Relaxed structures: SnS on TiNBr

In the stack, the two sheets are strained by up to about 3% to share a cell.

The stack (Br16N16S12Sn12Ti16), relaxed in r2SCAN+rVV10:
72
Lattice="7.8521 0 0 -0.07 13.2937 0 0 0 25.8596" pbc="T T F"
Br 3.927 0 6.995
Br 6.864 1.661 6.993
Br 1.946 3.324 6.994
Br 4.88 4.985 6.993
Br -0.034 6.646 6.994
Br 2.902 8.309 6.993
Br 5.837 9.972 6.993
Br 0.921 11.634 6.993
Ti 5.397 0.83 8.974
Ti 0.478 2.491 8.975
Ti 3.413 4.155 8.975
Ti 6.348 5.815 8.972
Ti 1.435 7.476 8.973
Ti 4.369 9.142 8.973
Ti 7.307 10.802 8.973
Ti 2.388 12.467 8.974
N 1.469 0.831 9.415
N 4.403 2.493 9.41
N 7.339 4.154 9.41
N 2.424 5.816 9.417
N 5.357 7.477 9.412
N 0.444 9.14 9.405
N 3.382 10.804 9.412
N 6.316 12.463 9.416
N 3.928 0.001 10.074
N 6.863 1.661 10.074
N 1.945 3.324 10.075
N 4.881 4.986 10.074
N -0.035 6.646 10.07
N 2.902 8.309 10.073
N 5.838 9.971 10.074
N 0.921 11.633 10.073
Ti -0.001 -0.001 10.51
Ti 2.939 1.663 10.503
Ti 5.871 3.323 10.5
Ti 0.954 4.984 10.505
Ti 3.893 6.648 10.508
Ti 6.825 8.307 10.497
Ti 1.913 9.972 10.496
Ti 4.849 11.634 10.508
Br 1.479 0.838 12.497
Br 4.403 2.49 12.503
Br 7.326 4.142 12.487
Br 2.411 5.822 12.507
Br 5.369 7.468 12.503
Br 0.452 9.139 12.474
Br 3.373 10.82 12.502
Br 6.321 12.457 12.508
Sn 0.292 0.393 15.909
Sn 4.225 0.408 15.865
Sn 0.3 4.834 15.929
Sn 4.215 4.84 15.885
Sn 4.176 9.255 15.903
Sn 0.246 9.244 15.974
S 2.262 2.155 16.289
S 6.191 2.163 16.288
S 2.253 6.599 16.325
S 6.179 6.588 16.319
S 2.213 11.013 16.301
S 6.139 11.016 16.301
S 4.218 4.361 18.432
S 4.168 13.234 18.417
S 0.296 4.359 18.472
S 0.265 8.803 18.514
S 4.193 8.804 18.452
S 0.241 13.231 18.46
Sn 2.262 2.605 18.825
Sn 6.176 2.613 18.826
Sn 2.212 11.484 18.838
Sn 6.123 11.485 18.84
Sn 6.148 7.05 18.857
Sn 2.238 7.051 18.861
